Relaxed structures from a DFT study of S on As's site at the As core of the 90° Shockley partial in GaAs (F-43m)

They can include metastable forms and reference structures, such as a clean host or a free molecule. Learned potentials proposed many of the starting structures, and made any amorphous part.

The defect in the dipole's cell (As287Ga288S, net moment 1 μB), relaxed in r2SCAN:
576
Lattice="19.6274 -19.6999 0.0151 21.968 19.6999 -0.0305 0 0 16.0337" pbc="T T T"
Ga 22.723 -15.996 0.009
As 22.623 -13.539 0.007
Ga 18.002 -12.71 0.009
As 10.978 -10.26 0.017
As 17.969 -10.25 0.008
As 24.877 -10.235 0.004
Ga 20.289 -9.434 0.008
As 20.322 -6.976 0.01
As 27.199 -6.991 0.011
Ga 22.636 -6.152 0.01
Ga 29.497 -6.197 0.032
Ga 8.596 -6.117 0.015
Ga 15.702 -6.14 0.002
As 8.503 -3.66 0.016
As 15.83 -3.684 -0.001
As 22.766 -3.696 0.004
As 29.564 -3.748 0.006
Ga 3.81 -2.866 0.01
Ga 18.189 -2.869 0.006
Ga 25.082 -2.858 0
As 18.524 -0.425 0.006
Ga 1.11 0.416 0.016
Ga 20.842 0.422 -0.006
As 28.153 2.828 -0.014
As 35.444 2.825 -0.006
As 21.137 2.87 0.004
As 14.357 3.002 -0.007
Ga 16.64 3.748 0.004
Ga 23.469 3.704 0.004
Ga 37.755 3.711 -0.019
As 30.596 6.079 0.019
As 16.71 6.184 0.007
As 23.581 6.16 0.002
Ga 32.93 6.948 -0.008
Ga 19.004 6.989 0.001
Ga 25.911 6.974 0.005
As 19.024 9.436 0.001
As 25.947 9.435 -0.002
Ga 14.43 10.203 0.022
Ga 21.321 10.263 -0.007
Ga 28.274 10.257 0.006
As 21.282 12.718 -0.014
As 28.248 12.723 -0.009
Ga 16.691 13.465 -0.015
Ga 23.585 13.542 -0.016
As 23.473 15.998 -0.028
As 3.45 -0.415 0.074
Ga 7.908 0.398 0.057
Ga 30.564 3.582 0.065
As 14.407 12.642 0.062
Ga 31.866 -3.003 0.195
Ga 13.884 0.619 0.273
As 32.409 -0.619 0.663
Ga 11.64 0.61 1.305
As 34.702 -0.612 1.724
Ga 12.179 -6.05 1.943
As 12.241 -3.568 1.853
As 10.967 2.933 1.896
Ga 8.701 7.009 1.948
As 16.984 -16.816 2.004
Ga 19.288 -15.984 2.012
As 19.171 -13.532 2.01
As 26.044 -13.506 1.99
Ga 14.469 -12.746 2.012
Ga 21.476 -12.715 2.01
As 14.465 -10.263 2.007
As 21.439 -10.26 2.009
As 28.304 -10.258 1.993
Ga 30.612 -9.508 2.003
Ga 9.816 -9.392 2.025
Ga 16.8 -9.433 2.014
Ga 23.739 -9.432 2.011
As 30.605 -7.08 2.011
As 16.839 -6.965 2.021
As 23.767 -6.981 2.011
As 9.829 -6.899 2.014
Ga 19.175 -6.153 2.016
Ga 26.069 -6.17 2.01
As 5.024 -3.671 2.023
As 19.306 -3.694 2.022
As 26.164 -3.716 2.005
Ga 35.101 -3.026 1.993
Ga 21.642 -2.859 2.01
Ga 28.462 -2.914 2.012
Ga 14.685 -2.808 1.984
As 28.743 -0.462 1.95
As 21.923 -0.409 2.016
Ga 17.495 0.41 2.039
Ga 24.258 0.43 1.982
Ga 39.29 0.433 1.967
As 4.237 2.871 1.998
As 17.714 2.866 2.009
As 24.623 2.872 2.004
Ga 34.15 3.57 1.996
Ga 20.016 3.696 2.012
Ga 26.999 3.669 2.006
Ga 6.491 3.752 1.96
Ga 13.208 3.824 1.97
As 27.083 6.138 2.007
As 34.098 6.071 1.988
As 13.266 6.245 1.999
As 20.127 6.152 2.007
Ga 29.435 6.933 2.03
Ga 15.573 6.982 2.01
Ga 22.435 6.985 2.006
As 15.581 9.417 2.021
As 22.472 9.444 2.001
As 29.464 9.424 2.008
Ga 17.871 10.239 2.005
Ga 24.788 10.269 2.001
As 17.833 12.686 2
As 24.762 12.73 1.993
Ga 20.118 13.522 1.991
Ga 27.08 13.568 1.998
As 20.003 15.975 1.973
Ga 22.284 16.814 1.974
As 21.969 19.272 1.982
Ga 32.891 -6.301 2.105
Ga 7.345 -2.792 2.062
As 15.205 -0.397 2.065
Ga 4.649 0.422 2.063
As 31.7 2.762 2.12
As 32.852 -3.872 2.213
As 7.032 -0.338 2.202
Ga 31.004 0.389 2.399
As 11.752 -0.36 3.634
Ga 35.707 0.416 3.85
Ga 11.191 -2.75 3.913
As 38.087 -0.429 3.901
Ga 27.641 0.399 3.927
Ga 9.856 3.801 3.926
As 9.845 6.233 3.944
As 20.44 -16.824 4.014
Ga 22.732 -15.996 4.02
As 15.677 -13.542 4.011
As 22.618 -13.545 4.014
Ga 18 -12.718 4.013
Ga 24.908 -12.723 4.009
As 10.982 -10.263 4.023
As 17.971 -10.259 4.013
As 24.864 -10.276 4.011
Ga 27.157 -9.479 4.001
Ga 13.305 -9.387 4.003
Ga 20.29 -9.44 4.013
As 20.327 -6.983 4.014
As 27.156 -7.046 4.01
As 13.324 -6.898 3.983
Ga 29.462 -6.33 4.012
Ga 22.639 -6.152 4.013
Ga 15.681 -6.108 4.024
Ga 8.674 -6.002 4.025
As 29.455 -3.917 4.001
As 36.237 -3.767 4.014
As 22.761 -3.698 4.013
As 15.78 -3.642 4.035
As 8.699 -3.494 4.029
Ga 3.784 -2.879 4.016
Ga 18.164 -2.85 4.028
Ga 25.072 -2.869 4.007
As 3.447 -0.423 4.016
As 25.336 -0.418 3.996
Ga 1.133 0.421 3.993
As 28.144 2.824 4.033
As 14.28 2.875 3.96
As 21.148 2.871 4.016
As 35.417 2.857 3.982
As 7.572 2.998 3.99
Ga 16.577 3.681 4.006
Ga 23.48 3.705 4.009
Ga 37.755 3.7 3.97
As 16.679 6.135 4.012
As 23.593 6.166 4.008
Ga 32.939 6.943 4.002
Ga 12.134 7.017 4.005
Ga 18.979 6.959 4.008
Ga 25.926 6.985 4.008
As 12.127 9.445 4.011
As 19.01 9.412 4.005
As 25.97 9.455 4.003
Ga 14.439 10.191 4.033
Ga 21.308 10.249 4.004
Ga 28.302 10.297 4.005
As 21.272 12.705 3.996
As 28.307 12.783 3.995
Ga 16.69 13.483 4.009
Ga 23.574 13.531 3.993
As 23.453 15.985 3.982
Ga 18.853 16.818 3.969
As 18.503 -0.406 4.092
Ga 14.048 0.399 4.051
Ga 20.843 0.422 4.051
Ga 30.566 3.606 4.117
As 30.595 6.093 4.064
As 14.424 12.619 4.066
Ga 31.667 -3.042 4.214
Ga 8.07 0.609 4.289
As 31.151 -0.641 4.726
Ga 10.307 0.6 5.33
As 28.868 -0.617 5.783
As 34.799 -0.476 5.895
Ga 39.254 0.42 5.92
As 10.938 2.925 5.908
As 16.96 -16.825 6.009
Ga 19.273 -15.997 6.016
As 19.161 -13.54 6.02
As 26.043 -13.504 6.027
Ga 14.51 -12.701 6.015
Ga 21.469 -12.723 6.02
As 21.431 -10.267 6.02
As 28.307 -10.26 6.004
As 14.486 -10.233 6.004
Ga 30.607 -9.483 6.031
Ga 9.818 -9.394 6.027
Ga 16.818 -9.422 6.016
Ga 23.732 -9.443 6.013
As 30.604 -7.052 6.036
As 16.857 -6.962 6.013
As 23.756 -6.992 6.018
As 9.828 -6.902 6.027
Ga 26.058 -6.199 6.013
Ga 12.175 -6.052 6.007
Ga 19.191 -6.15 6.019
As 26.131 -3.754 6.021
As 4.999 -3.701 6.011
As 19.326 -3.695 6.02
As 12.228 -3.565 6.006
Ga 28.426 -3.015 5.992
Ga 21.664 -2.861 6.025
Ga 35.082 -2.94 5.999
Ga 7.306 -2.812 6.012
As 21.984 -0.415 6.034
Ga 24.303 0.438 6.02
As 4.233 2.876 6.012
As 17.691 2.864 6.018
As 24.618 2.882 6.021
Ga 13.227 3.718 5.975
Ga 20.008 3.688 6.014
Ga 26.979 3.687 6.016
Ga 34.236 3.689 6.026
Ga 6.497 3.755 6.019
As 20.12 6.147 6.014
As 13.251 6.17 5.997
As 27.078 6.151 6.02
As 34.156 6.152 6.004
Ga 8.707 7.001 5.965
Ga 15.553 6.953 6.017
Ga 22.432 6.976 6.011
Ga 29.421 6.97 6.042
As 15.575 9.394 6.031
As 22.468 9.434 6.007
As 29.457 9.448 6.018
Ga 17.868 10.22 6.009
Ga 24.785 10.256 6.006
As 17.84 12.667 6.002
As 24.752 12.715 5.997
Ga 20.118 13.529 5.997
Ga 27.068 13.544 5.994
As 20.002 15.986 5.982
Ga 22.286 16.825 5.985
As 21.978 19.285 5.961
Ga 32.902 -6.295 6.077
As 32.872 -3.864 6.136
Ga 14.64 -2.779 6.06
As 6.751 -0.402 6.095
Ga 4.472 0.413 6.054
Ga 17.311 0.42 6.086
As 31.91 2.821 6.129
As 14.921 -0.328 6.204
Ga 32.566 0.438 6.389
As 10.198 -0.387 7.638
Ga 10.814 -2.775 7.913
Ga 27.908 0.396 7.947
Ga 35.934 0.387 7.869
Ga 9.87 3.772 7.928
As 20.431 -16.825 8.024
Ga 22.722 -15.996 8.026
As 15.682 -13.53 8.023
As 22.623 -13.538 8.025
Ga 18.003 -12.708 8.027
Ga 24.905 -12.679 8.018
As 10.982 -10.252 8.035
As 17.973 -10.247 8.026
As 24.877 -10.234 8.019
Ga 13.315 -9.414 8.013
Ga 20.293 -9.431 8.025
Ga 27.18 -9.438 8.006
As 20.33 -6.972 8.028
As 27.201 -6.989 8.018
As 13.356 -6.941 7.99
Ga 29.502 -6.202 8.029
Ga 8.596 -6.117 8.032
Ga 15.705 -6.137 8.019
Ga 22.647 -6.147 8.025
As 36.22 -3.795 7.994
As 8.503 -3.66 8.033
As 15.833 -3.681 8.016
As 22.786 -3.688 8.036
As 29.575 -3.748 8.043
Ga 3.81 -2.866 8.028
Ga 18.193 -2.866 8.024
Ga 25.111 -2.855 8.03
As 18.532 -0.422 8.026
As 25.51 -0.417 7.964
As 38.23 -0.436 7.957
Ga 1.108 0.416 8.034
Ga 20.854 0.423 8.017
As 28.19 2.841 7.999
As 35.447 2.824 8.009
As 7.628 2.88 8
As 21.14 2.872 8.022
As 14.355 3.003 8.011
Ga 23.472 3.706 8.022
Ga 37.757 3.711 7.997
Ga 16.638 3.751 8.022
As 30.602 6.104 8.037
As 9.838 6.208 7.965
As 16.709 6.186 8.024
As 23.582 6.161 8.02
Ga 12.132 6.991 8.001
Ga 19.002 6.991 8.018
Ga 25.914 6.971 8.024
Ga 32.94 6.958 8.01
As 12.125 9.428 8.016
As 19.023 9.437 8.017
As 25.948 9.434 8.016
Ga 14.432 10.192 8.035
Ga 21.32 10.265 8.01
Ga 28.274 10.258 8.024
As 21.281 12.72 8.003
As 28.248 12.723 8.008
Ga 16.692 13.464 7.999
Ga 23.585 13.543 8.002
As 23.473 15.999 7.99
Ga 18.845 16.799 7.99
As 3.449 -0.415 8.093
Ga 7.908 0.398 8.075
Ga 30.591 3.618 8.085
As 14.413 12.627 8.062
Ga 31.884 -3.012 8.185
Ga 13.881 0.621 8.291
As 32.451 -0.628 8.646
Ga 11.639 0.61 9.324
As 34.718 -0.618 9.74
As 12.241 -3.567 9.869
As 10.966 2.933 9.915
As 16.983 -16.815 10.022
Ga 19.288 -15.983 10.029
As 19.172 -13.53 10.028
As 26.045 -13.502 10.007
Ga 14.474 -12.741 10.029
Ga 21.479 -12.712 10.027
As 14.469 -10.259 10.024
As 21.444 -10.256 10.027
As 28.303 -10.251 10.009
Ga 30.604 -9.489 10.035
Ga 9.818 -9.39 10.044
Ga 16.804 -9.43 10.032
Ga 23.746 -9.428 10.027
As 16.843 -6.962 10.038
As 23.774 -6.975 10.03
As 30.601 -7.044 10.035
As 9.829 -6.898 10.031
Ga 26.077 -6.169 10.017
Ga 19.181 -6.149 10.033
Ga 12.179 -6.05 9.96
As 5.024 -3.67 10.04
As 19.312 -3.689 10.04
Ga 35.101 -3.032 10.017
Ga 21.649 -2.852 10.03
Ga 28.487 -2.896 10.03
Ga 14.684 -2.808 9.998
As 28.832 -0.458 10.033
As 21.977 -0.406 10.017
Ga 24.338 0.427 9.983
Ga 39.278 0.432 9.979
As 4.238 2.873 10.015
As 17.714 2.869 10.025
As 24.638 2.873 10.016
Ga 34.158 3.579 10.012
Ga 20.016 3.699 10.027
Ga 27.014 3.66 10.031
Ga 6.492 3.755 9.978
Ga 13.208 3.822 9.989
As 27.09 6.132 10.021
As 34.105 6.078 10.005
As 13.268 6.242 10.021
As 20.127 6.154 10.022
Ga 8.703 7.013 9.966
Ga 15.574 6.982 10.029
Ga 22.435 6.986 10.023
As 15.582 9.417 10.039
As 22.472 9.444 10.017
As 29.464 9.427 10.027
Ga 17.872 10.239 10.022
Ga 24.788 10.27 10.017
As 17.834 12.686 10.016
As 24.762 12.731 10.009
Ga 20.118 13.524 10.008
Ga 27.08 13.568 10.015
As 20.003 15.977 9.993
Ga 22.284 16.817 9.992
As 21.962 19.274 9.997
Ga 32.911 -6.334 10.107
As 26.195 -3.714 10.054
Ga 7.345 -2.792 10.079
As 15.205 -0.397 10.079
Ga 4.649 0.424 10.081
Ga 17.494 0.412 10.053
As 31.718 2.784 10.129
Ga 29.438 6.938 10.053
As 32.851 -3.916 10.196
As 7.031 -0.338 10.22
Ga 31.133 0.395 10.397
As 11.752 -0.361 11.651
Ga 11.191 -2.751 11.93
As 38.083 -0.428 11.92
Ga 35.7 0.414 11.879
Ga 9.856 3.802 11.943
As 20.443 -16.82 12.032
Ga 22.735 -15.989 12.037
As 15.677 -13.543 12.028
As 22.626 -13.535 12.032
Ga 18 -12.717 12.03
Ga 24.917 -12.708 12.026
As 10.982 -10.265 12.04
As 17.973 -10.258 12.03
As 24.88 -10.254 12.029
Ga 27.178 -9.453 12.02
Ga 13.305 -9.388 12.02
Ga 20.292 -9.438 12.031
As 20.331 -6.98 12.031
As 27.17 -7 12.033
As 13.324 -6.899 12
Ga 29.474 -6.285 12.043
Ga 15.681 -6.108 12.039
Ga 22.643 -6.147 12.032
Ga 8.674 -6.003 12.042
S 29.494 -3.852 12.046
As 36.233 -3.771 12.036
As 22.768 -3.693 12.031
As 15.778 -3.642 12.049
As 8.699 -3.495 12.046
Ga 3.784 -2.878 12.032
Ga 25.076 -2.853 12.038
Ga 18.16 -2.848 12.039
As 3.444 -0.422 12.032
As 25.374 -0.412 12.019
Ga 1.129 0.424 12.008
Ga 20.86 0.422 12.047
Ga 27.701 0.378 12.041
As 14.282 2.871 11.976
As 21.151 2.872 12.026
As 35.413 2.855 12.002
As 7.572 3 12.007
Ga 16.578 3.682 12.022
Ga 23.485 3.702 12.023
Ga 37.752 3.698 11.989
As 16.681 6.137 12.03
As 9.845 6.236 11.961
As 23.595 6.163 12.021
Ga 32.939 6.941 12.02
Ga 12.134 7.019 12.022
Ga 18.98 6.96 12.025
Ga 25.927 6.984 12.022
As 19.011 9.412 12.022
As 12.129 9.451 12.028
As 25.97 9.455 12.017
Ga 21.309 10.249 12.021
Ga 28.302 10.297 12.024
As 21.272 12.705 12.013
As 28.307 12.783 12.013
Ga 16.694 13.48 12.027
Ga 23.574 13.532 12.01
As 23.455 15.986 11.999
Ga 18.849 16.82 11.987
As 18.515 -0.405 12.097
Ga 14.049 0.397 12.066
As 28.151 2.82 12.057
Ga 30.568 3.597 12.137
As 30.598 6.088 12.082
Ga 14.443 10.189 12.053
As 14.428 12.618 12.086
Ga 31.752 -3.015 12.183
Ga 8.07 0.61 12.306
As 31.311 -0.669 12.591
Ga 10.308 0.6 13.346
As 28.92 -0.532 13.936
As 34.834 -0.477 13.946
Ga 39.251 0.419 13.941
As 10.939 2.925 13.924
As 16.959 -16.825 14.027
Ga 19.272 -15.996 14.034
As 19.162 -13.54 14.037
As 26.045 -13.499 14.044
Ga 14.504 -12.708 14.032
Ga 21.471 -12.721 14.037
As 21.435 -10.264 14.037
As 28.309 -10.252 14.024
As 14.483 -10.239 14.021
Ga 30.603 -9.465 14.037
Ga 9.817 -9.396 14.044
Ga 16.815 -9.425 14.032
Ga 23.736 -9.438 14.031
As 16.853 -6.965 14.028
As 23.758 -6.987 14.037
As 9.828 -6.904 14.043
Ga 19.187 -6.152 14.034
Ga 26.06 -6.189 14.048
Ga 12.175 -6.053 14.024
As 5 -3.701 14.028
As 19.316 -3.697 14.031
As 26.163 -3.747 14.025
As 12.228 -3.566 14.023
Ga 21.649 -2.861 14.034
Ga 28.43 -2.896 14.048
Ga 35.071 -2.94 14.016
Ga 7.306 -2.812 14.029
As 21.97 -0.415 14.04
Ga 24.285 0.436 14.03
As 4.234 2.879 14.029
As 17.692 2.863 14.032
As 24.617 2.88 14.035
Ga 13.229 3.715 13.99
Ga 20.01 3.686 14.027
Ga 26.979 3.694 14.035
Ga 34.218 3.673 14.045
Ga 6.498 3.758 14.036
As 20.122 6.145 14.029
As 34.15 6.14 14.022
As 13.255 6.166 14.009
As 27.076 6.156 14.034
Ga 8.709 7.005 13.981
Ga 15.555 6.955 14.036
Ga 22.434 6.974 14.025
As 22.469 9.432 14.023
As 29.458 9.443 14.035
Ga 17.87 10.219 14.027
Ga 24.785 10.255 14.021
As 17.84 12.666 14.021
As 24.752 12.714 14.013
Ga 20.118 13.529 14.014
Ga 27.068 13.545 14.011
As 20.003 15.987 13.998
Ga 22.286 16.826 14.001
As 21.977 19.287 13.978
As 30.607 -7.019 14.059
Ga 32.915 -6.289 14.102
Ga 14.639 -2.78 14.076
As 6.75 -0.402 14.11
Ga 4.472 0.415 14.069
Ga 17.317 0.419 14.094
As 31.897 2.782 14.143
Ga 29.421 6.964 14.06
As 15.576 9.398 14.054
As 32.847 -3.862 14.162
As 14.925 -0.33 14.218
Ga 32.579 0.392 14.374
As 10.198 -0.387 15.654
Ga 10.815 -2.775 15.93
Ga 27.755 0.385 15.93
Ga 35.95 0.393 15.911
Ga 9.871 3.772 15.943
As 20.431 -16.825 16.04
As 15.68 -13.531 16.04
Ga 24.905 -12.679 16.036
Ga 13.311 -9.419 16.029
Ga 27.179 -9.438 16.029
As 13.353 -6.945 16.007
As 36.218 -3.795 16.006
As 25.393 -0.417 16.02
As 38.24 -0.437 15.985
As 7.629 2.88 16.016
As 9.839 6.208 15.98
Ga 12.134 6.989 16.006
As 12.128 9.426 16.014
Ga 18.843 16.799 16.003
